Relaxed structures: R-3m RbHoO2(0001) on P63/m Si3N4(11-20)

8 cells of RbHoO2(0001) on 2 of Si3N4(11-20), with [1-100] along [0001]; the film is strained by −2.7% and −4.5% in the plane and +1.8% along its normal. The learned potential PET-MAD placed the film on the substrate, for up to three pairs of terminations. DFT then relaxed up to 6 Å on each side of the interface, with the rest of the substrate held and the rest of the film rigid, and the same atoms of each slab alone.

The interface (24 Ho, 80 N, 48 O, 24 Rb and 60 Si atoms), relaxed in r2SCAN+rVV10:
236
Lattice="5.8054 0 0 0 13.1585 0 0 0 56" pbc="T T F"
N 2.175 8.691 7.257
N 5.078 8.691 7.257
Si 0.724 8.297 7.836
Si 3.627 8.297 7.836
N 0.724 6.361 8.121
N 3.627 6.361 8.121
Si 2.176 5.62 8.537
Si 5.078 5.62 8.537
N 0.724 2.195 8.56
N 3.627 2.195 8.56
Si 2.176 2.518 9.233
Si 5.078 2.518 9.233
N 2.175 4.357 9.596
N 5.078 4.357 9.596
N 0.725 8.643 9.68
N 3.627 8.643 9.68
Si 0.727 10.052 10.533
Si 3.63 10.052 10.533
N 2.178 10.934 10.732
N 5.081 10.934 10.732
N 2.176 2.006 10.99
N 5.079 2.006 10.99
Si 0.727 7.56 10.974
Si 3.63 7.56 10.974
N 2.179 6.654 11.1
N 5.081 6.654 11.1
Si 2.177 4.881 11.201
Si 5.079 4.881 11.201
Si 0.725 1.583 11.785
Si 3.627 1.583 11.785
N 0.725 4.542 12.046
N 3.628 4.542 12.046
N 0.724 12.981 12.011
N 3.627 12.981 12.011
Si 2.176 12.086 12.079
Si 5.079 12.086 12.079
N 0.727 8.869 12.264
N 3.63 8.869 12.264
Si 2.178 9.284 13.224
Si 5.081 9.284 13.224
N 0.726 2.193 13.418
N 3.628 2.193 13.418
N 2.177 10.965 13.418
N 5.08 10.965 13.418
Si 0.726 3.907 13.633
Si 3.628 3.907 13.633
N 2.177 4.407 14.441
N 5.08 4.407 14.441
N 2.177 0.201 14.824
N 5.08 0.201 14.824
Si 0.726 1.149 14.796
Si 3.628 1.149 14.796
N 2.177 8.551 14.789
N 5.08 8.551 14.789
Si 2.177 11.636 15.011
Si 5.08 11.636 15.011
Si 0.726 8.101 15.624
Si 3.628 8.101 15.624
Si 2.177 5.43 15.84
Si 5.08 5.43 15.84
N 0.726 6.378 15.811
N 3.628 6.378 15.811
N 0.726 11.187 15.847
N 3.628 11.187 15.847
N 0.726 2.172 16.195
N 3.628 2.172 16.195
Si 2.177 2.672 17.002
Si 5.08 2.672 17.002
N 2.177 4.386 17.217
N 5.08 4.386 17.217
N 0.726 8.772 17.217
N 3.628 8.772 17.217
Si 0.726 10.487 17.432
Si 3.628 10.487 17.432
N 2.177 10.986 18.239
N 5.08 10.986 18.239
N 2.177 1.972 18.587
N 5.08 1.972 18.587
N 2.177 6.78 18.623
N 5.08 6.78 18.623
Si 0.726 7.729 18.594
Si 3.628 7.729 18.594
Si 2.177 5.057 18.809
Si 5.08 5.057 18.809
Si 0.726 1.522 19.423
Si 3.628 1.522 19.423
N 0.726 4.608 19.645
N 3.628 4.608 19.645
Si 2.177 12.009 19.638
Si 5.08 12.009 19.638
N 0.726 12.958 19.609
N 3.628 12.958 19.609
N 0.726 8.752 19.993
N 3.628 8.752 19.993
Si 2.177 9.251 20.8
Si 5.08 9.251 20.8
N 0.729 2.2 21.025
N 3.624 2.2 21.025
N 2.176 10.953 21.012
N 5.08 10.95 21.01
Si 0.739 3.912 21.239
Si 3.613 3.912 21.239
N 2.176 4.504 22.037
N 5.079 4.426 22.099
N 2.178 8.479 22.333
N 5.08 8.466 22.334
N 5.078 0.149 22.375
N 2.175 0.15 22.396
Si 0.728 1.074 22.376
Si 3.623 1.074 22.376
Si 2.176 11.566 22.669
Si 5.078 11.569 22.663
Si 0.731 8.209 23.22
Si 3.624 8.211 23.222
Si 5.077 5.451 23.535
N 0.721 11.097 23.459
N 3.629 11.097 23.46
Si 2.175 5.338 23.572
N 0.733 6.421 23.678
N 3.615 6.421 23.679
N 0.724 2.109 23.775
N 3.626 2.109 23.775
Si 5.077 2.858 24.089
Si 2.175 2.529 24.814
N 5.077 4.341 24.802
N 0.731 8.726 24.817
N 3.623 8.727 24.818
N 2.174 4.274 24.856
Si 0.726 10.532 25.238
Si 3.626 10.535 25.241
Si 0.738 7.243 25.582
Si 3.616 7.242 25.581
N 2.175 10.906 25.943
N 5.08 10.879 25.954
N 2.177 6.633 26.242
N 5.08 6.64 26.211
Si 5.077 4.803 26.544
Si 2.174 4.793 26.598
N 0.704 4.408 27.251
N 3.644 4.413 27.25
Rb 1.706 12.627 29.035
Rb 4.99 9.805 29.111
Rb 5.044 2.692 29.208
Rb 5.09 6.215 29.357
O 0.316 7.868 31.25
O 0.376 11.172 31.213
O 0.377 1.244 31.267
O 3.321 2.925 31.334
O 0.304 4.564 31.293
O 3.327 9.505 31.263
O 3.246 12.789 31.281
O 3.315 6.213 31.369
Ho 1.359 2.919 32.326
Ho 1.351 6.216 32.344
Ho 1.366 9.507 32.292
Ho 4.253 1.257 32.393
Ho 4.257 11.161 32.373
Ho 1.344 12.789 32.44
Ho 4.245 4.558 32.48
Ho 4.251 7.877 32.451
O 2.321 1.28 33.608
O 5.249 2.892 33.627
O 2.284 4.568 33.609
O 5.245 6.227 33.647
O 2.293 7.875 33.587
O 5.258 9.533 33.599
O 2.329 11.126 33.589
O 5.224 12.779 33.627
Rb 0.402 1.276 35.697
Rb 3.305 2.921 35.697
Rb 0.402 4.566 35.697
Rb 3.305 6.211 35.697
Rb 0.402 7.856 35.697
Rb 3.305 9.501 35.697
Rb 0.402 11.145 35.697
Rb 3.305 12.79 35.697
O 4.266 1.278 37.81
O 1.364 2.922 37.81
O 4.266 4.567 37.81
O 1.364 6.212 37.81
O 4.266 7.857 37.81
O 1.364 9.502 37.81
O 4.266 11.147 37.81
O 1.364 12.791 37.81
Ho 2.338 1.277 38.994
Ho 5.24 2.922 38.994
Ho 2.338 4.567 38.994
Ho 5.24 6.212 38.994
Ho 2.338 7.856 38.994
Ho 5.24 9.501 38.994
Ho 2.338 11.146 38.994
Ho 5.24 12.791 38.994
O 0.408 1.277 40.178
O 3.311 2.922 40.178
O 0.408 4.567 40.178
O 3.311 6.212 40.178
O 0.408 7.856 40.178
O 3.311 9.501 40.178
O 0.408 11.146 40.178
O 3.311 12.791 40.178
Rb 4.273 1.276 42.29
Rb 1.37 2.921 42.29
Rb 4.273 4.566 42.29
Rb 1.37 6.211 42.29
Rb 4.273 7.856 42.29
Rb 1.37 9.501 42.29
Rb 4.273 11.145 42.29
Rb 1.37 12.79 42.29
O 2.383 1.276 44.398
O 5.218 2.922 44.351
O 2.383 4.566 44.398
O 5.218 6.211 44.351
O 2.383 7.856 44.398
O 5.218 9.501 44.351
O 2.383 11.145 44.398
O 5.218 12.79 44.351
Ho 0.43 1.276 45.521
Ho 0.43 4.566 45.521
Ho 0.43 7.855 45.521
Ho 0.43 11.145 45.521
Ho 3.312 2.921 45.668
Ho 3.312 6.211 45.668
Ho 3.312 9.501 45.668
Ho 3.312 12.79 45.668
O 1.346 2.922 46.715
O 1.346 6.211 46.715
O 1.346 9.501 46.715
O 1.346 12.79 46.715
O 4.364 1.277 46.804
O 4.364 4.566 46.804
O 4.364 7.856 46.804
O 4.364 11.146 46.804
Rb 5.398 2.921 48.668
Rb 5.398 6.211 48.668
Rb 5.398 9.5 48.668
Rb 5.398 12.79 48.668

The strained slab of R-3m RbHoO2(0001) alone (24 Ho, 48 O and 24 Rb atoms), relaxed in r2SCAN+rVV10:
96
Lattice="5.8054 0 0 0 13.1585 0 0 0 33.6" pbc="T T F"
Rb 5.042 2.701 7.208
Rb 5.047 6.18 7.199
Rb 5.043 9.658 7.208
Rb 1.547 12.76 7.21
O 0.348 1.206 9.049
O 0.276 4.514 8.985
O 0.276 7.846 8.985
O 0.348 11.154 9.049
O 3.296 2.876 9.077
O 3.304 6.18 9.092
O 3.296 9.485 9.077
O 3.201 12.76 9.129
Ho 1.339 2.894 10.149
Ho 1.338 6.18 10.12
Ho 1.339 9.467 10.149
Ho 4.217 1.232 10.238
Ho 4.217 11.129 10.237
Ho 4.219 4.531 10.279
Ho 4.219 7.83 10.279
Ho 1.31 12.759 10.362
O 2.292 1.273 11.429
O 5.23 2.874 11.408
O 2.263 4.544 11.367
O 5.236 6.18 11.41
O 2.263 7.816 11.367
O 5.23 9.487 11.408
O 2.292 11.087 11.429
O 5.184 12.759 11.463
Rb 0.376 1.244 13.518
Rb 3.278 2.889 13.518
Rb 0.376 4.534 13.518
Rb 3.278 6.178 13.518
Rb 0.376 7.823 13.518
Rb 3.278 9.468 13.518
Rb 0.376 11.113 13.518
Rb 3.278 12.758 13.518
O 4.24 1.245 15.631
O 1.337 2.89 15.631
O 4.24 4.535 15.631
O 1.337 6.179 15.631
O 4.24 7.824 15.631
O 1.337 9.469 15.631
O 4.24 11.114 15.631
O 1.337 12.759 15.631
Ho 2.311 1.244 16.815
Ho 5.214 2.889 16.815
Ho 2.311 4.534 16.815
Ho 5.214 6.179 16.815
Ho 2.311 7.824 16.815
Ho 5.214 9.469 16.815
Ho 2.311 11.113 16.815
Ho 5.214 12.758 16.815
O 0.382 1.245 17.999
O 3.284 2.889 17.999
O 0.382 4.534 17.999
O 3.284 6.179 17.999
O 0.382 7.824 17.999
O 3.284 9.469 17.999
O 0.382 11.114 17.999
O 3.284 12.758 17.999
Rb 4.246 1.244 20.111
Rb 1.343 2.889 20.111
Rb 4.246 4.534 20.111
Rb 1.343 6.178 20.111
Rb 4.246 7.823 20.111
Rb 1.343 9.468 20.111
Rb 4.246 11.113 20.111
Rb 1.343 12.758 20.111
O 2.356 1.244 22.219
O 5.192 2.889 22.172
O 2.356 4.533 22.219
O 5.192 6.179 22.172
O 2.356 7.823 22.219
O 5.192 9.468 22.172
O 2.356 11.113 22.219
O 5.192 12.758 22.172
Ho 0.403 1.243 23.342
Ho 0.403 4.533 23.342
Ho 0.403 7.822 23.342
Ho 0.403 11.112 23.342
Ho 3.286 2.889 23.49
Ho 3.286 6.178 23.49
Ho 3.286 9.468 23.49
Ho 3.286 12.758 23.49
O 1.319 2.889 24.536
O 1.319 6.179 24.536
O 1.319 9.468 24.536
O 1.319 12.758 24.536
O 4.337 1.244 24.625
O 4.337 4.534 24.625
O 4.337 7.823 24.625
O 4.337 11.113 24.625
Rb 5.371 2.889 26.489
Rb 5.371 6.178 26.489
Rb 5.371 9.468 26.489
Rb 5.371 12.758 26.489

The interface (24 Ho, 80 N, 48 O, 24 Rb and 60 Si atoms), relaxed in r2SCAN+rVV10:
236
Lattice="5.8054 0 0 0 13.1585 0 0 0 56" pbc="T T F"
N 2.174 0.31 6.867
N 5.076 0.31 6.867
Si 0.723 1.399 6.859
Si 3.625 1.399 6.859
Si 2.177 12.026 7.685
Si 5.08 12.026 7.685
N 0.725 11.304 8.071
N 3.628 11.304 8.071
N 0.723 2.19 8.365
N 3.626 2.19 8.365
Si 2.175 2.754 9.201
Si 5.078 2.754 9.201
N 2.178 4.4 9.419
N 5.081 4.4 9.419
N 0.726 8.762 9.379
N 3.628 8.762 9.379
Si 0.726 10.371 9.693
Si 3.628 10.371 9.693
N 2.176 11.067 10.37
N 5.079 11.067 10.37
N 2.176 1.888 10.73
N 5.079 1.888 10.73
Si 0.725 7.73 10.728
Si 3.628 7.73 10.728
N 2.176 6.799 10.841
N 5.078 6.799 10.841
Si 2.176 5.08 10.968
Si 5.079 5.08 10.968
Si 0.725 1.514 11.586
Si 3.628 1.514 11.586
N 0.725 4.628 11.838
N 3.627 4.628 11.838
Si 2.177 12.023 11.83
Si 5.079 12.023 11.83
N 0.725 12.953 11.811
N 3.628 12.953 11.811
N 0.725 8.768 12.174
N 3.628 8.768 12.174
Si 2.177 9.241 12.964
Si 5.08 9.241 12.964
N 0.726 2.193 13.182
N 3.628 2.193 13.182
N 2.177 10.965 13.182
N 5.08 10.965 13.182
Si 0.726 3.907 13.397
Si 3.628 3.907 13.397
N 2.177 4.407 14.204
N 5.08 4.407 14.204
N 2.177 0.201 14.588
N 5.08 0.201 14.588
Si 0.726 1.149 14.559
Si 3.628 1.149 14.559
N 2.177 8.551 14.552
N 5.08 8.551 14.552
Si 2.177 11.636 14.774
Si 5.08 11.636 14.774
Si 0.726 8.101 15.388
Si 3.628 8.101 15.388
Si 2.177 5.43 15.603
Si 5.08 5.43 15.603
N 0.726 6.378 15.574
N 3.628 6.378 15.574
N 0.726 11.187 15.61
N 3.628 11.187 15.61
N 0.726 2.172 15.958
N 3.628 2.172 15.958
Si 2.177 2.672 16.765
Si 5.08 2.672 16.765
N 2.177 4.386 16.98
N 5.08 4.386 16.98
N 0.726 8.772 16.98
N 3.628 8.772 16.98
Si 0.726 10.487 17.195
Si 3.628 10.487 17.195
N 2.177 10.986 18.002
N 5.08 10.986 18.002
N 2.177 1.972 18.35
N 5.08 1.972 18.35
N 2.177 6.78 18.386
N 5.08 6.78 18.386
Si 0.726 7.729 18.357
Si 3.628 7.729 18.357
Si 2.177 5.057 18.572
Si 5.08 5.057 18.572
Si 0.726 1.522 19.186
Si 3.628 1.522 19.186
N 0.726 4.608 19.408
N 3.628 4.608 19.408
Si 2.177 12.009 19.401
Si 5.08 12.009 19.401
N 0.726 12.958 19.373
N 3.628 12.958 19.373
N 0.726 8.752 19.756
N 3.628 8.752 19.756
Si 2.177 9.251 20.563
Si 5.08 9.251 20.563
N 0.726 2.175 20.772
N 3.629 2.171 20.818
N 2.177 10.978 20.791
N 5.08 10.978 20.791
Si 0.726 3.895 20.98
Si 3.628 3.903 20.98
N 2.18 4.329 21.798
N 5.077 4.33 21.798
Si 0.726 1.147 22.138
N 2.177 8.588 22.14
N 5.081 8.589 22.14
N 2.173 0.198 22.237
N 5.085 0.198 22.236
Si 3.629 1.101 22.157
Si 2.175 11.609 22.398
Si 5.083 11.609 22.397
N 0.726 6.37 22.972
N 3.629 6.376 22.963
Si 0.726 8.082 22.965
Si 3.629 8.085 22.963
Si 2.181 5.474 23.144
Si 5.077 5.474 23.144
N 0.726 11.217 23.266
N 3.629 11.225 23.265
N 0.727 2.206 23.531
N 3.629 2.02 23.803
Si 2.097 2.951 24.289
Si 5.162 2.952 24.288
N 2.2 4.55 24.566
N 5.057 4.55 24.566
N 0.725 8.649 24.561
N 3.63 8.648 24.562
Si 0.726 10.296 24.767
Si 3.629 10.298 24.754
Si 3.63 1.31 25.531
N 2.167 10.816 25.612
N 5.092 10.817 25.611
N 2.134 2.054 25.886
N 5.124 2.057 25.884
Si 0.725 1.263 26.237
N 3.628 13.021 26.35
Si 2.318 11.96 26.829
Si 4.937 11.956 26.837
N 0.726 12.872 26.9
Rb 3.648 3.304 29.731
Rb 3.689 6.597 29.696
Rb 3.604 9.863 29.741
Rb 3.621 0.041 29.848
O 4.687 4.933 31.627
O 4.684 8.224 31.646
O 4.682 1.655 31.666
O 1.907 3.282 31.726
O 1.909 6.583 31.716
O 4.672 11.523 31.67
O 1.892 0.004 31.773
O 1.897 9.877 31.754
Ho 5.743 6.581 32.742
Ho 5.732 0.004 32.779
Ho 5.742 3.296 32.753
Ho 5.732 9.869 32.753
Ho 2.816 1.655 32.929
Ho 2.823 4.939 32.887
Ho 2.819 8.222 32.9
Ho 2.814 11.511 32.93
O 0.857 1.656 34.02
O 0.867 4.939 33.997
O 0.86 8.219 34.003
O 0.852 11.513 34.021
O 3.827 0.005 34.079
O 3.834 3.302 34.061
O 3.835 6.576 34.051
O 3.83 9.863 34.069
Rb 4.78 1.643 36.133
Rb 1.877 3.288 36.133
Rb 4.78 4.933 36.133
Rb 1.877 6.577 36.133
Rb 4.78 8.222 36.133
Rb 1.877 9.867 36.133
Rb 4.78 11.512 36.133
Rb 1.877 13.157 36.133
O 5.741 -0.001 38.246
O 2.838 1.644 38.246
O 5.741 3.289 38.246
O 2.838 4.934 38.246
O 5.741 6.579 38.246
O 2.838 8.223 38.246
O 5.741 9.868 38.246
O 2.838 11.513 38.246
Ho 0.91 1.643 39.43
Ho 3.812 3.288 39.43
Ho 0.91 4.933 39.43
Ho 3.812 6.578 39.43
Ho 0.91 8.223 39.43
Ho 3.812 9.867 39.43
Ho 0.91 11.512 39.43
Ho 3.812 13.157 39.43
O 1.883 -0.001 40.614
O 4.786 1.644 40.614
O 1.883 3.288 40.614
O 4.786 4.933 40.614
O 1.883 6.578 40.614
O 4.786 8.223 40.614
O 1.883 9.868 40.614
O 4.786 11.512 40.614
Rb 2.844 1.643 42.726
Rb 5.747 3.288 42.726
Rb 2.844 4.933 42.726
Rb 5.747 6.577 42.726
Rb 2.844 8.222 42.726
Rb 5.747 9.867 42.726
Rb 2.844 11.512 42.726
Rb 5.747 13.157 42.726
O 0.955 1.643 44.834
O 3.79 3.288 44.787
O 0.955 4.932 44.834
O 3.79 6.578 44.787
O 0.955 8.222 44.834
O 3.79 9.867 44.787
O 0.955 11.512 44.834
O 3.79 13.157 44.787
Ho 4.807 1.642 45.957
Ho 4.807 4.932 45.957
Ho 4.807 8.221 45.957
Ho 4.807 11.511 45.957
Ho 1.884 3.288 46.105
Ho 1.884 6.577 46.105
Ho 1.884 9.867 46.105
Ho 1.884 13.156 46.105
O 2.936 1.643 47.24
O 5.723 3.288 47.151
O 2.936 4.933 47.24
O 5.723 6.578 47.151
O 2.936 8.222 47.24
O 5.723 9.867 47.151
O 2.936 11.512 47.24
O 5.723 13.157 47.151
Rb 3.97 3.288 49.105
Rb 3.97 6.577 49.105
Rb 3.97 9.867 49.105
Rb 3.97 13.156 49.105
